Relaxed crystal structures

KCaLaH6 (P-6), relaxed in r2SCAN:
{"group": "P-6", "cell": {"a": 6.2, "c": 3.761}, "sites": [["K", "1a", 0, 0, 0], ["Ca", "1c", "1/3", "2/3", 0], ["La", "1f", "2/3", "1/3", 0.5], ["H", "3j", 0.4475, 0.0818, 0], ["H", "3k", 0.0849, 0.7044, 0.5]]}

LaHTe (P-6m2), relaxed in r2SCAN:
{"group": "P-6m2", "cell": {"a": 4.243, "c": 4.446}, "sites": [["La", "1a", 0, 0, 0], ["H", "1e", "2/3", "1/3", 0], ["Te", "1d", "1/3", "2/3", 0.5]]}

LaP (Fm-3m), relaxed in r2SCAN:
{"group": "Fm-3m", "cell": {"a": 6.071}, "sites": [["La", "4a", 0, 0, 0], ["P", "4b", 0.5, 0.5, 0.5]]}

LaN (Fm-3m), relaxed in r2SCAN:
{"group": "Fm-3m", "cell": {"a": 5.305}, "sites": [["La", "4a", 0, 0, 0], ["N", "4b", 0.5, 0.5, 0.5]]}

LaBr3 (P63/m), relaxed in r2SCAN:
{"group": "P6_3/m", "cell": {"a": 8.073, "c": 4.512}, "sites": [["La", "2c", "1/3", "2/3", 0.25], ["Br", "6h", 0.3878, 0.3007, 0.25]]}

As (R-3m), relaxed in r2SCAN:
{"group": "R-3m", "cell": {"a": 3.588, "c": 15.311}, "sites": [["As", "6c", 0, 0, 0.2113]]}
